Relaxed structures: P4/nmm BiOF(001) on F-43m BeS(110)

6 cells of BiOF(001) on 5 of BeS(110), with [120] along [1-11]; the film is strained by +3.1% and −2.8% in the plane and +0.1% along its normal. The learned potential PET-MAD placed the film on the substrate, for up to three pairs of terminations. DFT then relaxed up to 6 Å on each side of the interface, with the rest of the substrate held and the rest of the film rigid, and the same atoms of each slab alone.

The interface (55 Be, 36 Bi, 36 F, 36 O and 55 S atoms), relaxed in r2SCAN+rVV10:
218
Lattice="-6.8798 4.8647 0 -3.4399 -9.7294 0 0 0 50.4" pbc="T T F"
S -5.162 -6.14 7.237
S -8.602 -1.275 7.237
S -5.162 -1.275 7.237
S -1.722 -1.275 7.237
S -5.162 3.59 7.237
Be -6.882 -5.204 7.728
Be -3.442 -5.204 7.728
Be -6.882 -0.339 7.728
Be -3.442 -0.339 7.728
Be -6.882 4.526 7.728
S -3.438 -8.509 9.044
Be -5.158 -7.295 8.987
S -6.878 -3.645 9.044
S -3.438 -3.645 9.044
Be -8.598 -2.43 8.987
Be -5.158 -2.43 8.987
Be -1.718 -2.43 8.987
S -6.878 1.22 9.044
S -3.438 1.22 9.044
Be -5.158 2.434 8.987
S -5.159 -6.088 10.742
S -8.599 -1.223 10.742
S -5.159 -1.223 10.742
S -1.72 -1.223 10.742
S -5.159 3.641 10.742
Be -6.879 -4.868 10.773
Be -3.439 -4.868 10.773
Be -6.879 -0.004 10.773
Be -3.439 -0.004 10.773
Be -6.879 4.861 10.773
S -3.44 -8.513 12.466
Be -5.16 -7.297 12.466
S -6.88 -3.648 12.466
S -3.44 -3.649 12.466
Be -8.6 -2.432 12.466
Be -5.16 -2.432 12.466
Be -1.72 -2.432 12.466
S -6.88 1.216 12.466
S -3.44 1.216 12.466
Be -5.16 2.432 12.466
S -5.16 -6.081 14.186
Be -6.88 -4.865 14.186
Be -3.44 -4.865 14.186
S -8.6 -1.216 14.186
S -5.16 -1.216 14.186
S -1.72 -1.216 14.186
Be -6.88 0 14.186
Be -3.44 0 14.186
Be 0 0 14.186
S -5.16 3.648 14.186
S -3.44 -8.513 15.906
Be -5.16 -7.297 15.906
S -6.88 -3.648 15.906
S -3.44 -3.649 15.906
Be -8.6 -2.432 15.906
Be -5.16 -2.432 15.906
Be -1.72 -2.432 15.906
S -6.88 1.216 15.906
S -3.44 1.216 15.906
Be -5.16 2.432 15.906
S -5.16 -6.081 17.626
Be -6.88 -4.865 17.626
Be -3.44 -4.865 17.626
S -8.6 -1.216 17.626
S -5.16 -1.216 17.626
S -1.72 -1.216 17.626
Be -6.88 0 17.626
Be -3.44 0 17.626
Be 0 0 17.626
S -5.16 3.649 17.626
S -3.44 -8.513 19.346
Be -5.16 -7.297 19.346
S -6.88 -3.648 19.346
S -3.44 -3.649 19.346
Be -8.6 -2.432 19.346
Be -5.16 -2.432 19.346
Be -1.72 -2.432 19.346
S -6.88 1.216 19.346
S -3.44 1.216 19.346
Be -5.16 2.432 19.346
S -8.6 -6.076 21.047
Be -6.898 -0.02 21.048
Be -3.44 -0.007 21.022
Be -3.434 -9.71 21.084
S -5.152 -6.09 21.071
Be -6.871 -4.87 21.068
Be -3.44 -4.869 21.073
S -8.608 -1.239 21.089
S -5.163 -1.224 21.057
S -1.719 -1.202 21.055
Be -1.751 -2.453 22.743
S -6.913 1.238 22.726
S -3.422 1.25 22.736
Be -5.181 2.404 22.731
Be -5.107 -7.257 22.837
S -6.878 -3.678 22.801
S -3.439 -3.654 22.8
Be -8.573 -2.461 22.841
Be -5.187 -2.454 22.785
S -3.432 -8.53 22.854
Be -3.499 -0.314 23.986
Be -6.896 0.073 24.433
S -5.096 -6.047 24.541
Be -6.925 -4.925 24.512
Be -3.34 -4.941 24.489
S -1.8 -1.258 24.505
S -5.225 -1.179 24.454
S -5.162 3.514 24.452
Be -6.885 4.703 24.476
S -8.534 -1.296 24.587
F -6.86 0.912 25.789
F -3.185 -4.231 25.913
F -7.178 -4.129 25.88
F -3.464 -9.356 25.962
F -6.321 -6.758 26.917
F -4.153 -1.928 26.94
Bi -3.49 -7.398 27.287
Bi -1.873 -2.618 27.254
Bi -6.822 -1.066 27.337
Bi -8.491 -5.898 27.37
Bi -5.175 -4.222 27.439
Bi -3.467 0.632 27.441
O -8.589 -1.839 28.505
O -7.736 0.566 28.544
O -6.892 3.017 28.545
O -5.134 -8.322 28.569
O -9.483 -4.186 28.579
O -5.196 -0.163 28.627
O -4.295 -5.856 28.71
O -3.397 -3.487 28.719
O -2.565 -0.972 28.673
O -6.926 -5.03 28.76
O -6.04 -2.648 28.791
O -4.335 2.166 28.789
Bi -0.819 -0.201 29.901
Bi -6.156 1.412 29.916
Bi -6.005 -6.734 29.959
Bi -2.543 -5.071 29.968
Bi -7.858 -3.437 29.957
Bi -4.292 -1.853 29.953
F -3.498 -7.529 30.779
F -8.688 -5.758 30.783
F -1.71 -2.73 30.775
F -6.9 -0.947 30.799
F -3.211 0.647 30.817
F -4.882 -4.219 30.86
F -5.984 -6.704 32.666
F -2.544 -5.083 32.666
F -7.704 -3.461 32.666
F -4.264 -1.84 32.666
F -0.824 -0.218 32.666
F -5.984 1.404 32.666
Bi -3.408 -7.518 33.521
Bi -8.568 -5.897 33.521
Bi -5.128 -4.275 33.521
Bi -1.689 -2.654 33.521
Bi -6.848 -1.032 33.521
Bi -3.408 0.59 33.521
O -5.127 -8.329 34.8
O -4.267 -5.896 34.836
O -6.847 -5.086 34.8
O -9.427 -4.274 34.836
O -3.407 -3.464 34.8
O -5.987 -2.652 34.836
O -8.567 -1.843 34.8
O -2.547 -1.031 34.836
O -5.127 -0.221 34.8
O -7.707 0.591 34.836
O -4.267 2.212 34.836
O -6.847 3.022 34.8
Bi -5.982 -6.704 36.115
Bi -2.542 -5.083 36.115
Bi -7.702 -3.461 36.115
Bi -4.262 -1.84 36.115
Bi -0.822 -0.218 36.115
Bi -5.982 1.404 36.115
F -3.412 -7.521 36.968
F -8.572 -5.899 36.968
F -5.132 -4.278 36.968
F -1.692 -2.656 36.968
F -6.852 -1.035 36.968
F -3.412 0.587 36.968
F -6.121 -6.738 38.84
F -2.681 -5.116 38.84
F -7.841 -3.494 38.84
F -4.401 -1.873 38.84
F -0.961 -0.251 38.84
F -6.121 1.37 38.84
Bi -3.274 -7.483 39.726
Bi -8.433 -5.861 39.726
Bi -4.994 -4.24 39.726
Bi -1.554 -2.618 39.726
Bi -6.713 -0.996 39.726
Bi -3.274 0.625 39.726
O -5.067 -8.32 40.991
O -4.203 -5.882 41.043
O -6.787 -5.077 40.991
O -9.363 -4.261 41.043
O -3.347 -3.455 40.991
O -5.923 -2.639 41.043
O -8.507 -1.834 40.991
O -2.483 -1.017 41.043
O -5.067 -0.212 40.991
O -7.643 0.604 41.043
O -4.203 2.226 41.043
O -6.787 3.031 40.991
Bi -5.788 -6.666 42.324
Bi -2.348 -5.045 42.324
Bi -7.508 -3.423 42.324
Bi -4.068 -1.802 42.324
Bi -0.628 -0.18 42.324
Bi -5.788 1.442 42.324
F -3.652 -7.578 43.16
F -5.372 -4.334 43.16
F -1.932 -2.713 43.16
F -7.092 -1.091 43.16
F -3.652 0.53 43.16
F -5.372 3.774 43.16

The strained slab of P4/nmm BiOF(001) alone (36 Bi, 36 F and 36 O atoms), relaxed in r2SCAN+rVV10:
108
Lattice="-6.8798 4.8647 0 -3.4399 -9.7294 0 0 0 30.24" pbc="T T F"
F -5.772 -6.651 6.812
F -2.334 -5.03 6.814
F -7.49 -3.411 6.813
F -4.053 -1.79 6.811
F -0.614 -0.166 6.809
F -5.776 1.457 6.814
Bi -3.596 -7.585 7.628
Bi -8.758 -5.965 7.628
Bi -5.316 -4.344 7.629
Bi -1.878 -2.723 7.629
Bi -7.038 -1.1 7.628
Bi -3.598 0.523 7.63
O -5.187 -8.359 8.905
O -6.909 -5.117 8.904
O -3.471 -3.496 8.905
O -6.046 -2.679 8.95
O -8.629 -1.872 8.905
O -5.19 -0.251 8.907
O -6.91 2.991 8.905
O -4.327 -5.921 8.952
O -9.489 -4.301 8.95
O -2.607 -1.057 8.951
O -7.766 0.565 8.951
O -4.328 2.188 8.954
Bi -6.116 -6.762 10.22
Bi -2.676 -5.141 10.22
Bi -7.838 -3.52 10.22
Bi -4.397 -1.899 10.222
Bi -0.958 -0.276 10.223
Bi -6.119 1.346 10.222
F -3.3 -7.5 11.091
F -8.457 -5.885 11.083
F -5.019 -4.262 11.083
F -1.581 -2.638 11.086
F -6.739 -1.014 11.084
F -3.302 0.608 11.09
F -5.984 -6.732 12.971
F -2.544 -5.11 12.971
F -7.704 -3.489 12.971
F -4.264 -1.867 12.971
F -0.824 -0.245 12.971
F -5.984 1.376 12.971
Bi -3.408 -7.545 13.826
Bi -8.568 -5.924 13.826
Bi -5.128 -4.302 13.826
Bi -1.689 -2.681 13.826
Bi -6.848 -1.059 13.826
Bi -3.408 0.562 13.826
O -5.127 -8.356 15.105
O -4.267 -5.923 15.141
O -6.847 -5.113 15.105
O -9.427 -4.301 15.141
O -3.407 -3.491 15.105
O -5.987 -2.68 15.141
O -8.567 -1.87 15.105
O -2.547 -1.058 15.141
O -5.127 -0.248 15.105
O -7.707 0.564 15.141
O -4.267 2.185 15.141
O -6.847 2.995 15.105
Bi -5.982 -6.732 16.42
Bi -2.542 -5.11 16.42
Bi -7.702 -3.489 16.42
Bi -4.262 -1.867 16.42
Bi -0.822 -0.245 16.42
Bi -5.981 1.376 16.42
F -3.412 -7.548 17.273
F -8.572 -5.927 17.273
F -5.132 -4.305 17.273
F -1.692 -2.683 17.273
F -6.852 -1.062 17.273
F -3.412 0.56 17.273
F -6.121 -6.765 19.145
F -2.681 -5.143 19.145
F -7.841 -3.522 19.145
F -4.401 -1.9 19.145
F -0.961 -0.278 19.145
F -6.121 1.343 19.145
Bi -3.274 -7.51 20.031
Bi -8.433 -5.888 20.031
Bi -4.994 -4.267 20.031
Bi -1.554 -2.645 20.031
Bi -6.713 -1.024 20.031
Bi -3.274 0.598 20.031
O -5.067 -8.347 21.296
O -4.203 -5.909 21.348
O -6.787 -5.104 21.296
O -9.363 -4.288 21.348
O -3.347 -3.482 21.296
O -5.923 -2.666 21.348
O -8.507 -1.861 21.296
O -2.483 -1.045 21.348
O -5.067 -0.239 21.296
O -7.643 0.577 21.348
O -4.203 2.199 21.348
O -6.787 3.004 21.296
Bi -5.788 -6.694 22.629
Bi -2.348 -5.072 22.629
Bi -7.508 -3.45 22.629
Bi -4.068 -1.829 22.629
Bi -0.628 -0.207 22.629
Bi -5.788 1.414 22.629
F -3.652 -7.605 23.465
F -5.372 -4.362 23.465
F -1.932 -2.74 23.465
F -7.092 -1.118 23.465
F -3.652 0.503 23.465
F -5.372 3.746 23.465
